Relaxed structures from a DFT study of these cases:
- an O vacancy with added 2 H near the interface of Si4O5N2 on Si(001)
- an O vacancy near the interface of Si4O5N2 on Si(001)

They can include metastable forms and reference structures, such as a clean host or a free molecule. Learned potentials proposed many of the starting structures, and made any amorphous part.

A periodic cell (H8N22O53Si154, charge +2), relaxed in r2SCAN:
237
Lattice="11.5491 0 0 0 11.5491 0 -0.5436 -0.5228 28.8671" pbc="T T T"
O 10.909 7.289 0.14
O 3.303 11.325 0.319
O 0.405 11.358 0.298
Si 9.296 3.826 0.531
Si 10.311 11.412 0.502
O 5.142 6.028 0.587
Si 4.943 11.255 0.628
Si 2.183 3.564 0.688
Si 4.568 7.54 0.654
Si 5.17 3.278 0.833
Si 9.476 7.449 1.004
Si 2.271 7.595 1.022
Si 1.85 11.358 1.125
Si 9.565 1.789 1.803
O 5.564 8.08 1.826
Si 5.472 5.238 2.031
Si 1.801 5.537 2.041
Si 9.563 9.582 1.965
Si 5.484 1.458 2.143
Si 9.404 5.503 2.202
Si 1.843 1.827 2.254
Si 5.543 9.668 2.284
Si 1.823 9.433 2.386
Si 7.589 1.729 3.261
Si 11.352 1.867 3.416
Si 7.407 5.603 3.396
Si 11.409 5.568 3.434
Si 7.625 9.661 3.39
Si 3.663 5.574 3.515
Si 11.345 9.467 3.523
Si 3.704 1.731 3.647
Si 3.699 9.579 3.743
Si 7.505 3.661 4.732
Si 7.511 7.613 4.694
Si 7.591 -0.055 4.821
Si 11.365 -0.087 4.794
Si 11.36 7.511 4.818
Si 3.709 3.699 4.924
Si 11.383 3.713 4.865
Si 3.71 7.529 4.879
Si 3.652 -0.092 5.067
Si 9.412 7.552 6.139
Si 5.672 -0.101 6.235
Si 9.48 -0.085 6.205
Si 1.753 3.701 6.241
Si 5.657 3.692 6.221
Si 9.42 3.719 6.168
Si 1.744 7.553 6.188
Si 5.656 7.573 6.184
Si 1.673 -0.093 6.264
Si 9.427 5.652 7.543
Si 1.715 9.494 7.54
Si 9.45 9.498 7.518
Si 1.733 1.806 7.624
Si 5.643 1.793 7.61
Si 9.46 1.818 7.584
Si 5.661 5.649 7.555
Si 1.754 5.651 7.58
Si 5.634 9.5 7.558
Si 3.692 1.787 8.933
Si 3.709 5.662 8.916
Si 11.364 5.663 8.926
Si 3.659 9.521 8.871
Si 7.549 9.518 8.925
Si 11.365 9.511 8.91
Si 7.551 1.799 8.973
Si 11.372 1.813 8.972
Si 7.545 5.662 8.955
Si -0.165 -0.132 10.318
Si 3.67 -0.141 10.284
Si 7.538 -0.13 10.339
Si -0.165 3.738 10.303
Si 3.699 3.717 10.273
Si 7.54 3.735 10.305
Si -0.164 7.615 10.28
Si 3.672 7.625 10.256
Si 7.546 7.609 10.293
Si 1.78 3.706 11.643
Si 9.463 3.713 11.649
Si 9.478 7.64 11.644
Si 5.592 7.692 11.615
Si 1.775 -0.134 11.69
Si 5.568 -0.127 11.67
Si 9.475 -0.121 11.702
Si 5.608 3.741 11.651
Si 1.761 7.595 11.658
Si 9.512 5.679 12.905
Si 5.548 5.752 12.889
Si 5.573 1.802 13.013
Si 1.769 5.633 12.98
Si 1.755 1.8 13.057
Si 9.459 1.813 13.056
Si 1.816 9.497 13.081
Si 9.467 9.52 13.094
Si 5.631 9.551 13.114
Si 7.529 5.827 14.086
Si -0.163 5.521 14.321
Si -0.172 1.767 14.44
Si 7.494 1.765 14.37
Si 3.683 1.881 14.427
Si 3.686 5.726 14.351
Si -0.126 9.46 14.418
Si 3.723 9.503 14.526
Si 7.566 9.659 14.523
Si 7.322 3.887 15.291
Si -0.075 7.45 15.642
Si 7.537 7.607 15.642
Si -0.191 -0.187 15.8
Si 3.769 -0.043 15.78
Si 3.628 3.86 15.787
Si -0.261 3.661 15.858
Si 3.723 7.542 15.921
Si 7.653 0.027 16.039
Si 9.059 3.868 16.743
Si 5.645 4.476 16.838
Si 9.499 7.105 16.797
Si 1.77 0.232 16.948
H 1.754 1.729 17.047
Si 5.772 6.832 16.97
Si 1.705 4.363 17.116
Si 1.709 6.939 17.117
Si 5.618 0.036 17.255
N 9.248 5.447 17.404
Si 9.681 -0.057 17.479
O 8.321 2.785 17.808
O 5.438 10.16 18.164
N 5.652 1.379 18.429
O 6.067 3.99 18.393
N 9.853 7.594 18.462
O 9.508 10.191 18.457
O 10.217 1.091 18.557
Si 6.921 2.624 18.629
O 1.974 3.714 18.609
O 6.084 7.054 18.602
Si 9.648 5.966 18.948
H 4.026 7.86 19.029
Si 1.86 -0.064 19.247
Si 1.661 8.316 19.245
O 3.474 8.61 19.343
Si 9.412 8.904 19.43
O 11.066 5.315 19.456
Si 4.527 10.036 19.489
N 3.566 -0.12 19.589
Si 4.557 1.333 19.793
N 1.053 1.415 19.922
Si 7.091 7.053 19.908
N 1.22 9.887 19.87
Si 10.869 1.265 20.042
Si 1.924 2.946 20.036
N 7.818 8.63 20.01
O 7.417 2.293 20.127
N 8.419 5.886 20.11
N 3.482 2.484 20.587
O 1.346 6.985 20.606
O 10.438 8.952 20.75
O 7.543 -0.342 20.778
O 5.407 9.624 20.76
O 10.665 -0.095 20.884
O 10.171 2.431 20.932
Si 0.284 5.428 20.855
O 1.256 4.141 21.03
H 6.127 6.843 20.986
Si 7.028 9.705 21.067
Si -0.024 10.116 21.121
Si 7.056 1.147 21.237
N 5.373 1.115 21.336
H 1.699 7.272 21.47
Si 8.918 5.594 21.733
N 10.675 5.791 22.038
H 2.924 0.451 22.073
Si 3.886 1.554 22.092
O 8.565 4.092 22.186
Si 9.242 2.627 22.283
O 8.013 1.574 22.463
O 8.046 6.669 22.547
O 7.291 9.239 22.596
O 0.726 10.277 22.55
Si 7.19 7.791 23.338
O 5.603 7.415 23.361
O 3.939 2.016 23.643
O 10.154 2.487 23.591
Si 10.902 6.116 23.744
H 0.99 4.504 23.861
O 10.782 7.712 24.021
Si 1.038 10.846 24.097
N 0.825 5.416 24.276
O 3.204 8.077 24.304
O 2.52 -0.09 24.366
O 0.018 0.498 24.429
H 7.046 4.317 24.38
O 9.579 5.502 24.448
Si 4.683 7.504 24.699
Si 3.58 1.02 24.934
Si 10.52 1.63 24.919
N 7.805 7.731 24.924
N 0.856 9.454 25.064
N 7.058 4.942 25.172
Si 8.333 6.062 25.34
Si 10.882 8.729 25.31
O 4.922 0.264 25.414
O 4.564 6.026 25.383
O 9.77 9.888 25.402
Si 2.174 8.481 25.522
O 9.252 0.896 25.599
N 5.353 8.625 25.813
O -0.417 2.702 25.951
Si 1.319 5.515 25.954
Si 7.036 8.83 26.044
N 7.269 10.55 26.021
O 3.013 1.929 26.139
Si 5.692 5.137 26.185
O 1.776 7.047 26.16
Si 8.904 10.995 26.243
O 2.443 4.436 26.373
O 2.927 9.361 26.631
Si 5.932 -0.08 26.662
O 10.868 7.868 26.667
N 5.066 3.662 26.799
N 8.84 6.141 26.949
Si 3.377 3.27 27.025
N -0.031 5.214 26.983
Si 4.424 9.107 27.171
O 6.489 1.304 27.3
Si -0.402 3.563 27.328
O 6.269 6.042 27.413
Si 10.437 6.482 27.412
O 7.435 8.376 27.554
O 9.239 10.979 27.827
Si 6.053 2.748 27.942
N 5.079 10.543 27.871
Si 7.603 6.791 27.965
O 9.804 3.499 28.182
O 4.35 7.891 28.21
O 0.678 2.83 28.259
O 7.379 3.469 28.517
H 1.206 7.303 28.529
N 3.162 2.984 28.735

A periodic cell (H8N22O53Si154, charge +2), relaxed in r2SCAN:
237
Lattice="11.5491 0 0 0 11.5491 0 -0.5436 -0.5228 28.8671" pbc="T T T"
O 10.919 7.29 0.142
O 3.308 11.332 0.32
O 0.407 11.363 0.3
Si 9.303 3.834 0.532
Si 10.314 11.419 0.508
O 5.156 6.035 0.587
Si 4.949 11.263 0.626
Si 2.191 3.57 0.678
Si 4.578 7.546 0.654
Si 5.176 3.287 0.825
Si 9.483 7.452 1.001
Si 2.279 7.599 1.016
Si 1.855 11.363 1.125
Si 9.569 1.796 1.805
O 5.564 8.084 1.836
Si 5.478 5.243 2.03
Si 1.806 5.542 2.035
Si 9.567 9.584 1.964
Si 5.488 1.467 2.139
Si 1.847 1.834 2.248
Si 9.407 5.509 2.204
Si 5.546 9.675 2.285
Si 1.828 9.436 2.383
Si 7.591 1.734 3.26
Si 11.357 1.871 3.414
Si 7.411 5.606 3.397
Si 11.414 5.571 3.432
Si 7.628 9.663 3.39
Si 3.666 5.576 3.511
Si 11.35 9.468 3.521
Si 3.707 1.736 3.643
Si 3.701 9.583 3.742
Si 7.508 3.663 4.732
Si 7.512 7.615 4.694
Si 7.593 -0.052 4.819
Si 11.368 -0.085 4.79
Si 11.363 7.511 4.816
Si 3.711 3.702 4.922
Si 11.386 3.716 4.864
Si 3.711 7.53 4.877
Si 3.653 -0.087 5.064
Si 9.414 7.551 6.138
Si 5.673 -0.1 6.232
Si 9.483 -0.085 6.202
Si 1.755 3.701 6.241
Si 5.658 3.691 6.22
Si 9.422 3.719 6.167
Si 1.746 7.552 6.187
Si 5.657 7.573 6.182
Si 1.675 -0.092 6.262
Si 9.427 5.65 7.542
Si 1.716 9.493 7.538
Si 9.45 9.498 7.515
Si 1.733 1.805 7.625
Si 5.643 1.792 7.609
Si 9.461 1.817 7.583
Si 1.755 5.649 7.58
Si 5.661 5.648 7.555
Si 5.633 9.5 7.554
Si 3.692 1.783 8.933
Si 3.709 5.658 8.916
Si 11.363 5.659 8.926
Si 3.659 9.518 8.868
Si 7.547 9.515 8.921
Si 11.365 9.509 8.908
Si 7.551 1.795 8.971
Si 11.372 1.809 8.972
Si 7.544 5.659 8.954
Si -0.167 -0.136 10.318
Si 3.669 -0.147 10.284
Si 7.536 -0.135 10.337
Si -0.168 3.734 10.304
Si 3.698 3.713 10.274
Si 7.538 3.729 10.303
Si -0.165 7.611 10.277
Si 3.671 7.621 10.254
Si 7.54 7.607 10.29
Si 1.778 3.699 11.643
Si 9.473 7.641 11.637
Si 5.588 7.684 11.616
Si 1.774 -0.143 11.688
Si 5.568 -0.138 11.67
Si 9.471 -0.128 11.701
Si 5.607 3.731 11.652
Si 9.458 3.707 11.65
Si 1.759 7.59 11.655
Si 5.543 5.742 12.889
Si 9.502 5.681 12.896
Si 5.567 1.789 13.015
Si 1.768 5.628 12.977
Si 1.754 1.792 13.054
Si 9.45 1.804 13.055
Si 1.813 9.49 13.081
Si 5.627 9.541 13.117
Si 9.463 9.514 13.095
Si 7.525 5.825 14.086
Si -0.174 5.536 14.306
Si 7.486 1.744 14.374
Si -0.175 1.752 14.431
Si 3.677 1.859 14.433
Si 3.684 5.719 14.352
Si -0.13 9.459 14.419
Si 3.719 9.49 14.526
Si 7.564 9.642 14.527
Si 7.306 3.875 15.275
Si -0.052 7.451 15.649
Si 7.541 7.593 15.659
Si -0.194 -0.19 15.805
Si 3.752 -0.064 15.79
Si -0.264 3.664 15.817
Si 3.635 3.842 15.786
Si 3.717 7.529 15.919
Si 7.64 0.002 16.048
Si 9.047 3.838 16.716
Si 5.644 4.477 16.835
Si 9.524 7.1 16.791
Si 1.76 0.216 16.973
Si 5.76 6.834 16.983
H 1.761 1.713 17.08
Si 1.705 4.398 17.067
Si 1.72 6.988 17.155
Si 5.6 0 17.264
N 9.263 5.416 17.394
Si 9.674 -0.082 17.482
O 8.312 2.768 17.794
O 5.406 10.132 18.179
N 5.637 1.359 18.42
O 6.063 3.975 18.382
O 9.515 10.151 18.445
N 9.843 7.558 18.488
O 10.199 1.064 18.567
Si 6.906 2.603 18.616
O 1.733 3.748 18.609
O 6.062 7.039 18.623
H -0.079 4.633 18.849
Si 9.529 5.96 18.937
H 4.05 7.795 19.221
Si 1.836 -0.116 19.272
Si 1.642 8.196 19.365
O 3.474 8.562 19.428
O 10.995 5.195 19.5
Si 9.408 8.89 19.451
Si 4.498 9.998 19.513
N 3.547 -0.145 19.602
Si 4.53 1.315 19.776
N 1.034 1.4 19.938
Si 7.054 7.064 19.938
N 1.203 9.838 19.887
Si 1.879 2.951 20.039
N 7.805 8.629 20.018
Si 10.853 1.228 20.055
O 7.405 2.298 20.116
N 8.374 5.869 20.133
O 1.263 6.959 20.45
N 3.46 2.5 20.537
O 7.531 -0.326 20.776
O 10.413 8.933 20.775
O 5.408 9.63 20.778
O 10.653 -0.132 20.888
O 10.151 2.405 20.927
Si 0.417 5.594 20.898
O 1.261 4.195 21.02
H 6.092 6.862 21.017
Si 7.025 9.72 21.074
Si -0.022 10.081 21.14
Si 7.035 1.162 21.233
N 5.349 1.135 21.322
Si 8.94 5.611 21.755
N 10.694 5.855 22.002
H 2.879 0.508 22.06
Si 3.866 1.587 22.075
O 8.598 4.105 22.191
Si 9.239 2.624 22.284
O 7.984 1.6 22.462
O 8.055 6.698 22.535
O 7.308 9.264 22.601
O 0.712 10.292 22.569
Si 7.204 7.816 23.342
O 5.619 7.438 23.363
O 3.942 2.037 23.629
O 10.154 2.473 23.585
Si 10.921 6.163 23.723
H 0.977 4.519 23.851
O 10.79 7.748 24.031
Si 1.047 10.858 24.104
N 0.823 5.432 24.267
O 3.222 8.103 24.316
O 2.534 -0.076 24.353
H 7.062 4.331 24.371
O 9.587 5.535 24.409
O 0.035 0.513 24.456
Si 4.694 7.521 24.698
Si 3.59 1.035 24.921
Si 10.526 1.639 24.926
N 7.821 7.749 24.925
N 0.871 9.476 25.084
N 7.076 4.957 25.163
Si 8.352 6.079 25.328
Si 10.898 8.753 25.326
O 4.933 0.281 25.406
O 4.58 6.038 25.376
O 9.781 9.907 25.418
Si 2.188 8.495 25.526
O 9.257 0.912 25.61
N 5.368 8.635 25.819
O -0.423 2.728 25.945
Si 1.325 5.528 25.941
Si 7.049 8.843 26.047
N 7.277 10.563 26.023
O 3.024 1.944 26.128
Si 5.707 5.15 26.176
O 1.783 7.058 26.154
Si 8.909 11.011 26.252
O 2.452 4.448 26.359
O 2.938 9.365 26.648
Si 5.937 -0.067 26.658
O 10.882 7.887 26.68
N 5.078 3.676 26.792
N 8.859 6.151 26.937
Si 3.386 3.285 27.014
N -0.018 5.227 26.981
Si 4.438 9.115 27.174
O 6.496 1.315 27.296
Si -0.394 3.579 27.326
O 6.285 6.05 27.407
Si 10.453 6.495 27.411
O 7.455 8.385 27.554
O 9.237 10.995 27.838
Si 6.061 2.76 27.936
N 5.088 10.555 27.871
Si 7.62 6.797 27.955
O 0.688 2.836 28.248
O 9.819 3.518 28.193
O 4.373 7.9 28.218
O 7.391 3.477 28.511
H 1.216 7.309 28.524
N 3.171 2.996 28.726

A periodic cell (H8N22O53Si154, charge +1, net moment 1 μB), relaxed in r2SCAN:
237
Lattice="11.5491 0 0 0 11.5491 0 -0.5436 -0.5228 28.8671" pbc="T T T"
O 10.896 7.314 0.161
O 3.302 11.327 0.321
O 0.392 11.351 0.292
Si 10.297 11.423 0.487
Si 2.188 3.555 0.63
Si 9.287 3.857 0.596
O 5.151 6.027 0.593
Si 4.944 11.256 0.626
Si 4.57 7.537 0.653
Si 5.2 3.292 0.823
Si 9.452 7.455 1.004
Si 2.269 7.59 1.013
Si 1.842 11.352 1.114
Si 9.556 1.791 1.81
O 5.552 8.077 1.837
Si 5.465 5.241 2.04
Si 1.782 5.522 2.009
Si 9.542 9.589 1.957
Si 5.485 1.463 2.131
Si 1.831 1.831 2.219
Si 9.354 5.531 2.245
Si 5.529 9.667 2.288
Si 1.815 9.426 2.376
Si 7.58 1.723 3.264
Si 11.351 1.861 3.406
Si 7.373 5.614 3.433
Si 11.395 5.561 3.422
Si 7.611 9.66 3.392
Si 3.637 5.559 3.5
Si 11.334 9.458 3.508
Si 3.692 1.729 3.621
Si 3.684 9.57 3.74
Si 7.493 3.651 4.738
Si 7.491 7.619 4.712
Si 7.58 -0.06 4.823
Si 11.354 7.5 4.807
Si 11.364 11.45 4.78
Si 3.698 3.686 4.913
Si 11.376 3.704 4.855
Si 3.695 7.514 4.87
Si 3.642 11.454 5.05
Si 9.407 7.534 6.133
Si 9.48 -0.104 6.191
Si 1.745 3.683 6.234
Si 5.642 3.671 6.22
Si 9.415 3.7 6.162
Si 1.734 7.536 6.183
Si 5.634 7.561 6.188
Si 5.657 11.433 6.228
Si 1.668 -0.11 6.253
Si 9.421 5.631 7.537
Si 1.713 9.476 7.533
Si 9.45 9.478 7.505
Si 1.728 1.784 7.616
Si 5.632 1.771 7.609
Si 9.46 1.793 7.571
Si 1.748 5.63 7.574
Si 5.651 5.629 7.553
Si 5.618 9.485 7.556
Si 3.682 1.758 8.932
Si 3.701 5.635 8.915
Si 7.539 5.632 8.948
Si 11.357 5.634 8.92
Si 3.649 9.498 8.874
Si 7.548 9.488 8.907
Si 11.362 9.485 8.901
Si 7.553 1.76 8.957
Si 11.368 1.782 8.963
Si -0.167 -0.164 10.31
Si 3.662 -0.169 10.29
Si 7.542 -0.17 10.326
Si -0.168 3.704 10.293
Si 3.693 3.687 10.27
Si 7.544 3.69 10.284
Si -0.163 7.587 10.27
Si 3.667 7.596 10.255
Si 7.545 7.582 10.281
Si 1.771 3.669 11.639
Si 5.619 3.685 11.629
Si 9.459 3.665 11.636
Si 9.479 7.605 11.632
Si 5.595 7.658 11.605
Si 1.763 -0.172 11.692
Si 5.578 -0.171 11.658
Si 9.476 -0.166 11.696
Si 1.755 7.558 11.656
Si 5.571 5.697 12.847
Si 9.526 5.635 12.88
Si 5.578 1.749 13.004
Si 9.452 1.765 13.048
Si 1.775 5.594 12.976
Si 1.742 1.763 13.052
Si 1.809 9.456 13.084
Si 5.623 9.515 13.112
Si 9.477 9.475 13.095
Si 7.549 5.788 14.059
Si -0.169 5.472 14.315
Si 3.727 5.656 14.299
Si -0.187 1.722 14.438
Si 7.493 1.725 14.372
Si 3.68 1.794 14.404
Si -0.124 9.403 14.441
Si 3.715 9.453 14.527
Si 7.57 9.63 14.51
Si 7.338 3.858 15.277
Si 7.53 7.573 15.618
Si 3.648 3.77 15.717
Si -0.012 7.377 15.666
Si -0.198 -0.225 15.803
Si 3.713 -0.101 15.801
Si -0.252 3.612 15.858
Si 3.759 7.453 15.853
Si 7.618 -0.017 16.045
Si 9.063 3.856 16.746
Si 9.509 7.058 16.742
Si 5.632 4.424 16.795
Si 5.777 6.774 16.949
Si 1.726 0.175 17.023
H 1.726 1.678 17.035
Si 1.76 4.29 17.049
Si 1.832 6.73 17.045
Si 5.567 -0.043 17.266
N 9.248 5.452 17.429
Si 9.667 -0.048 17.465
O 8.311 2.775 17.794
O 5.326 10.075 18.112
O 6.038 3.932 18.347
N 5.66 1.314 18.417
O 9.514 10.183 18.437
O 10.205 1.114 18.523
O 6.244 6.933 18.524
N 9.975 7.616 18.531
H 10.991 7.818 18.454
Si 6.899 2.577 18.601
O 2.059 3.753 18.578
Si 9.69 5.887 18.983
Si 1.833 7.817 19.179
O 3.282 8.63 19.346
Si 1.821 0.062 19.362
Si 4.346 9.878 19.413
O 11.079 5.244 19.466
Si 9.372 8.991 19.512
N 3.547 -0.125 19.555
Si 4.553 1.272 19.782
N 1.002 1.567 19.899
Si 7.1 7.008 19.895
Si 10.828 1.407 20.013
Si 1.949 3.024 20.028
N 7.787 8.614 19.976
O 7.398 2.284 20.102
N 8.467 5.898 20.125
N 1.22 10.309 20.334
O 1.446 6.787 20.451
N 3.495 2.471 20.561
O 7.502 -0.364 20.739
O 5.332 9.59 20.676
Si 0.426 5.533 20.811
O 10.359 9.145 20.814
O 10.496 0.116 20.927
O 10.12 2.6 20.861
H 1.994 9.982 20.904
O 1.295 4.162 21.042
H 6.119 6.801 20.955
Si 6.925 9.695 21.004
Si 7.048 1.134 21.215
N 5.369 1.093 21.339
Si -0.189 10.365 21.302
Si 8.999 5.632 21.758
N 10.749 5.854 22.013
H 2.906 0.479 22.084
Si 3.887 1.571 22.071
O 8.586 4.148 22.249
Si 9.243 2.668 22.256
O 8.022 1.596 22.417
O 8.082 6.717 22.524
O 7.222 9.246 22.539
O 0.354 10.492 22.816
Si 7.189 7.812 23.309
O 5.61 7.405 23.367
O 10.184 2.42 23.538
O 3.953 2.031 23.629
Si 10.966 6.173 23.715
H 1.194 4.665 23.785
O 10.827 7.761 24.057
H 7.058 4.395 24.325
N 0.855 5.461 24.311
O 3.208 8.11 24.338
Si 0.963 10.96 24.278
O 2.493 -0.042 24.379
O 9.625 5.564 24.419
Si 4.682 7.513 24.695
O 0.076 0.644 24.809
Si 3.578 1.053 24.921
N 7.824 7.767 24.897
Si 10.438 1.717 24.978
N 7.094 4.975 25.152
N 0.865 9.514 25.168
Si 8.373 6.101 25.309
Si 10.893 8.774 25.339
O 4.902 0.273 25.424
O 4.577 6.03 25.379
O 9.777 9.94 25.399
O 9.152 0.94 25.575
Si 2.188 8.527 25.556
N 5.367 8.62 25.818
O 10.854 2.882 25.998
Si 1.343 5.566 25.974
Si 7.047 8.839 26.027
N 7.257 10.558 26.014
O 3.025 1.979 26.12
Si 5.722 5.154 26.163
O 1.791 7.099 26.209
Si 8.882 11.029 26.227
O 2.474 4.491 26.399
Si 5.923 -0.075 26.657
O 10.849 7.936 26.712
O 2.96 9.397 26.662
N 5.098 3.679 26.789
N 8.863 6.162 26.931
Si 3.402 3.305 27.014
N 0.004 5.289 27.022
Si 4.453 9.106 27.178
O 6.481 1.304 27.298
Si -0.416 3.661 27.378
O 6.286 6.043 27.409
Si 10.446 6.534 27.427
O 7.454 8.386 27.538
O 9.229 11.025 27.815
Si 6.086 2.763 27.924
Si 7.619 6.801 27.943
N 5.101 10.541 27.885
O 0.734 2.837 28.152
O 4.371 7.887 28.217
O 7.46 3.442 28.444
O 9.933 3.673 28.428
H 1.204 7.319 28.527
N 3.193 2.991 28.725

A periodic cell (H8N22O53Si154, charge +2), relaxed in r2SCAN:
237
Lattice="11.5491 0 0 0 11.5491 0 -0.5436 -0.5228 28.8671" pbc="T T T"
O 10.907 7.296 0.152
O 3.305 11.329 0.32
O 0.4 11.357 0.298
Si 10.306 11.419 0.5
Si 9.296 3.844 0.568
O 5.155 6.03 0.592
Si 4.946 11.257 0.629
Si 2.196 3.562 0.663
Si 4.574 7.54 0.654
Si 5.195 3.288 0.83
Si 9.467 7.451 1.003
Si 2.274 7.596 1.017
Si 1.849 11.358 1.121
Si 9.56 1.792 1.81
O 5.555 8.08 1.839
Si 5.473 5.243 2.038
Si 1.793 5.534 2.025
Si 9.552 9.585 1.96
Si 5.485 1.462 2.139
Si 1.839 1.831 2.238
Si 9.38 5.519 2.227
Si 5.535 9.67 2.289
Si 1.82 9.432 2.382
Si 7.584 1.729 3.265
Si 11.351 1.868 3.412
Si 7.391 5.613 3.418
Si 11.403 5.569 3.429
Si 7.617 9.663 3.392
Si 3.65 5.57 3.507
Si 11.338 9.466 3.516
Si 3.698 1.733 3.636
Si 3.69 9.579 3.744
Si 7.495 3.659 4.736
Si 7.497 7.621 4.704
Si 7.581 -0.054 4.823
Si 11.352 7.51 4.814
Si 11.359 11.46 4.787
Si 3.699 3.697 4.918
Si 11.375 3.713 4.861
Si 3.698 7.525 4.875
Si 3.642 -0.089 5.061
Si 9.403 7.548 6.137
Si 5.659 -0.104 6.233
Si 9.474 -0.089 6.2
Si 1.744 3.697 6.237
Si 5.643 3.686 6.221
Si 9.411 3.714 6.165
Si 1.733 7.549 6.186
Si 5.64 7.572 6.187
Si 1.664 -0.097 6.258
Si 9.415 5.646 7.54
Si 1.704 9.49 7.535
Si 9.44 9.494 7.513
Si 1.721 1.8 7.62
Si 5.628 1.787 7.61
Si 9.449 1.812 7.58
Si 1.742 5.644 7.576
Si 5.646 5.643 7.553
Si 5.617 9.497 7.558
Si 3.675 1.777 8.932
Si 3.695 5.653 8.914
Si 11.351 5.653 8.921
Si 3.643 9.515 8.871
Si 7.537 9.51 8.918
Si 11.353 9.503 8.904
Si 7.539 1.788 8.968
Si 11.36 1.803 8.966
Si 7.531 5.65 8.951
Si 3.65 -0.15 10.286
Si -0.181 -0.142 10.312
Si 7.522 -0.14 10.335
Si -0.179 3.726 10.297
Si 3.682 3.707 10.271
Si 7.524 3.721 10.301
Si -0.177 7.605 10.271
Si 3.656 7.615 10.253
Si 7.529 7.599 10.284
Si 1.762 3.694 11.641
Si 5.592 3.722 11.648
Si 9.447 3.694 11.642
Si 9.463 7.625 11.63
Si 5.578 7.681 11.608
Si 1.752 -0.149 11.69
Si 5.552 -0.138 11.666
Si 9.46 -0.134 11.695
Si 1.742 7.582 11.653
Si 5.529 5.736 12.875
Si 9.503 5.663 12.89
Si 5.55 1.783 13.018
Si 1.757 5.622 12.977
Si 1.734 1.788 13.051
Si 9.438 1.796 13.054
Si 1.796 9.479 13.08
Si 5.606 9.539 13.108
Si 9.448 9.501 13.079
Si 7.518 5.801 14.063
Si -0.181 5.495 14.316
Si 3.677 5.718 14.342
Si 7.475 1.744 14.371
Si -0.191 1.758 14.437
Si 3.652 1.855 14.429
Si -0.154 9.435 14.412
Si 3.701 9.485 14.525
Si 7.551 9.649 14.506
Si 7.296 3.871 15.282
Si -0.088 7.422 15.643
Si 7.463 7.591 15.608
Si -0.222 -0.204 15.78
Si 3.734 -0.068 15.789
Si 3.598 3.842 15.764
Si -0.275 3.647 15.868
Si 3.699 7.525 15.916
Si 7.617 0 16.041
Si 9.03 3.841 16.734
Si 9.428 7.037 16.702
Si 5.607 4.447 16.82
Si 1.726 0.167 16.961
Si 5.733 6.799 16.972
H 1.703 1.662 17.099
Si 1.7 4.368 17.114
Si 1.714 6.93 17.133
Si 5.581 -0.022 17.268
N 9.217 5.437 17.414
Si 9.663 -0.052 17.458
O 8.297 2.76 17.796
O 5.379 10.094 18.129
H 10.929 7.781 18.319
N 5.645 1.326 18.43
O 6.034 3.947 18.365
O 9.552 10.169 18.434
O 10.214 1.09 18.535
O 6.236 6.962 18.536
N 9.93 7.602 18.472
Si 6.889 2.588 18.615
O 1.999 3.691 18.585
Si 9.673 5.882 18.959
Si 1.861 -0.021 19.272
O 11.088 5.293 19.448
Si 1.874 8.049 19.369
O 3.418 8.595 19.395
Si 4.439 9.888 19.443
Si 9.362 8.957 19.473
N 3.557 -0.161 19.577
Si 4.551 1.27 19.797
N 1.046 1.446 19.928
Si 7.094 7.014 19.904
Si 10.863 1.296 20.021
Si 1.94 2.983 20.045
N 7.793 8.62 19.98
O 7.396 2.291 20.114
N 8.467 5.908 20.116
N 1.308 9.903 20.144
O 1.369 6.931 20.484
N 3.488 2.456 20.58
O 5.387 9.623 20.724
O 7.548 -0.349 20.754
Si 0.414 5.57 20.808
O 10.408 8.988 20.753
H 2.059 9.889 20.848
O 10.62 -0.069 20.854
O 10.159 2.455 20.903
O 1.296 4.191 21.004
H 6.118 6.809 20.968
Si 6.982 9.709 21.038
Si 7.054 1.14 21.227
Si -0.111 10.161 21.234
N 5.373 1.082 21.342
Si 9.001 5.63 21.748
N 10.746 5.856 22.008
H 2.925 0.447 22.087
Si 3.894 1.551 22.09
O 8.613 4.126 22.184
Si 9.251 2.645 22.269
O 8.016 1.593 22.44
O 8.077 6.702 22.518
O 7.288 9.246 22.56
O 0.596 10.366 22.662
Si 7.207 7.805 23.322
O 5.622 7.425 23.358
O 3.953 2.019 23.639
O 10.168 2.459 23.567
Si 10.96 6.162 23.718
H 1.136 4.614 23.801
O 10.813 7.753 24.039
Si 1.021 10.897 24.201
H 7.062 4.362 24.339
N 0.854 5.451 24.298
O 3.22 8.099 24.326
O 2.524 -0.069 24.38
O 9.615 5.545 24.406
O 0.046 0.56 24.585
Si 4.696 7.511 24.693
Si 3.594 1.037 24.939
N 7.832 7.751 24.906
Si 10.486 1.675 24.95
N 0.873 9.483 25.125
N 7.093 4.957 25.154
Si 8.371 6.081 25.315
Si 10.897 8.753 25.335
O 4.928 0.271 25.423
O 4.588 6.026 25.368
O 9.787 9.919 25.406
Si 2.197 8.501 25.546
O 9.211 0.921 25.595
N 5.374 8.621 25.817
O 11.02 2.787 25.974
Si 1.343 5.543 25.965
Si 7.054 8.834 26.034
N 7.274 10.554 26.018
O 3.028 1.955 26.135
Si 5.721 5.143 26.166
O 1.798 7.074 26.195
Si 8.901 11.014 26.242
O 2.471 4.464 26.383
Si 5.94 -0.078 26.666
O 10.871 7.901 26.695
O 2.957 9.382 26.651
N 5.093 3.671 26.791
N 8.866 6.148 26.931
Si 3.4 3.291 27.023
N 0 5.251 27.004
Si 4.452 9.105 27.177
O 6.498 1.304 27.304
Si -0.393 3.612 27.357
O 6.289 6.041 27.403
Si 10.453 6.504 27.422
O 7.462 8.378 27.542
O 9.238 11.005 27.827
Si 6.079 2.757 27.934
Si 7.624 6.791 27.946
N 5.101 10.541 27.882
O 0.724 2.83 28.206
O 4.374 7.888 28.215
O 9.881 3.589 28.31
O 7.428 3.462 28.478
H 1.206 7.317 28.529
N 3.189 2.994 28.734
